Relaxed crystal structures

Sr3PbTeSe3 (Pm-3m), relaxed in r2SCAN+rVV10:
{"group": "Pm-3m", "cell": {"a": 6.335}, "sites": [["Pb", "1a", 0, 0, 0], ["Sr", "3c", 0, 0.5, 0.5], ["Se", "3d", 0.5, 0, 0], ["Te", "1b", 0.5, 0.5, 0.5]]}

BaPbTeSe (P4mm), relaxed in r2SCAN+rVV10:
{"group": "P4mm", "cell": {"a": 4.62, "c": 6.865}, "sites": [["Pb", "1a", 0, 0, 0.035], ["Te", "1b", 0.5, 0.5, -0.0119], ["Se", "1a", 0, 0, 0.4512], ["Ba", "1b", 0.5, 0.5, 0.4852]]}

Hg2Zn2TeSe3 (C2), relaxed in r2SCAN+rVV10:
{"group": "C2", "cell": {"a": 13.334, "b": 6.017, "c": 6.023, "beta": 117.48}, "sites": [["Hg", "4c", 0.1251, 0.262, 0.3767], ["Zn", "4c", 0.6326, 0.2385, 0.8669], ["Te", "2a", 0, 0.9629, 0], ["Se", "2b", 0, 0.5292, 0.5], ["Se", "4c", 0.249, 0.0012, 0.7772]]}

Mg2Hg2TeSe3 (C2), relaxed in r2SCAN+rVV10:
{"group": "C2", "cell": {"a": 13.787, "b": 6.131, "c": 6.127, "beta": 116.54}, "sites": [["Hg", "4c", 0.1244, 0.262, 0.3726], ["Mg", "4c", 0.6343, 0.2358, 0.8637], ["Te", "2a", 0, 0.978, 0], ["Se", "2b", 0, 0.515, 0.5], ["Se", "4c", 0.2491, 0.006, 0.7589]]}

SrSn2TeSe2 (P-3m1), relaxed in r2SCAN+rVV10:
{"group": "P-3m1", "cell": {"a": 4.392, "c": 10.783}, "sites": [["Sr", "1a", 0, 0, 0], ["Se", "2d", "1/3", "2/3", 0.1667], ["Sn", "2d", "2/3", "1/3", 0.3248], ["Te", "1b", 0, 0, 0.5]]}

SrPb2TeSe2 (P-3m1), relaxed in r2SCAN+rVV10:
{"group": "P-3m1", "cell": {"a": 4.452, "c": 10.942}, "sites": [["Sr", "1a", 0, 0, 0], ["Se", "2d", "1/3", "2/3", 0.1612], ["Pb", "2d", "2/3", "1/3", 0.3216], ["Te", "1b", 0, 0, 0.5]]}

BaPbSnTeSe2 (P3m1), relaxed in r2SCAN+rVV10:
{"group": "P3m1", "cell": {"a": 4.51, "c": 11.033}, "sites": [["Ba", "1a", 0, 0, 0], ["Se", "1b", "1/3", "2/3", 0.1766], ["Sn", "1c", "2/3", "1/3", 0.3254], ["Te", "1a", 0, 0, 0.4918], ["Pb", "1b", "1/3", "2/3", 0.6678], ["Se", "1c", "2/3", "1/3", 0.8246]]}

MgGe2TeSe2 (P-3m1), relaxed in r2SCAN+rVV10:
{"group": "P-3m1", "cell": {"a": 4.033, "c": 9.838}, "sites": [["Mg", "1a", 0, 0, 0], ["Se", "2d", "1/3", "2/3", 0.1535], ["Ge", "2d", "2/3", "1/3", 0.3198], ["Te", "1b", 0, 0, 0.5]]}

Sr2Sn4Te2Se3S (P3m1), relaxed in r2SCAN+rVV10:
{"group": "P3m1", "cell": {"a": 4.367, "c": 21.425}, "sites": [["Sr", "1a", 0, 0, 0], ["S", "1b", "1/3", "2/3", 0.0761], ["Sn", "1c", "2/3", "1/3", 0.1517], ["Te", "1a", 0, 0, 0.2396], ["Sn", "1b", "1/3", "2/3", 0.3291], ["Se", "1c", "2/3", "1/3", 0.4082], ["Sr", "1a", 0, 0, 0.4938], ["Se", "1b", "1/3", "2/3", 0.577], ["Sn", "1c", "2/3", "1/3", 0.6582], ["Te", "1a", 0, 0, 0.7461], ["Sn", "1b", "1/3", "2/3", 0.8355], ["Se", "1c", "2/3", "1/3", 0.9144]]}

BaPbSnTeSe2 (Cm), relaxed in r2SCAN+rVV10:
{"group": "Cm", "cell": {"a": 20.41, "b": 4.531, "c": 4.534, "beta": 112.16}, "sites": [["Ba", "2a", 0, 0, 0], ["Se", "2a", 0.467, 0, 0.4438], ["Sn", "2a", 0.6501, 0, 0.4684], ["Se", "2a", 0.1439, 0, -0.1858], ["Pb", "2a", 0.3168, 0, 0.1831], ["Te", "2a", 0.8031, 0, 0.656]]}

SrPbSnTeSe2 (Cm), no spin, relaxed in r2SCAN+rVV10:
{"group": "Cm", "cell": {"a": 19.241, "b": 4.406, "c": 4.509, "beta": 101.91}, "sites": [["Sr", "2a", 0, 0, 0], ["Se", "2a", 0.4939, 0, 0.4919], ["Sn", "2a", 0.6559, 0, 0.6309], ["Se", "2a", 0.1619, 0, 0.2335], ["Pb", "2a", 0.3294, 0, 0.3414], ["Te", "2a", 0.8237, 0, 0.8411]]}

BaPbSnTeSe2 (Pmn21), relaxed in r2SCAN+rVV10:
{"group": "Pmn2_1", "cell": {"a": 4.493, "b": 19.123, "c": 4.56}, "sites": [["Ba", "2a", 0, 0.0888, 0], ["Se", "2a", 0, 0.9144, 0.0015], ["Pb", "2a", 0, 0.7482, 0.0123], ["Se", "2a", 0, 0.258, 0.9438], ["Sn", "2a", 0, 0.4138, -0.024], ["Te", "2a", 0, 0.5814, 0.9399]]}
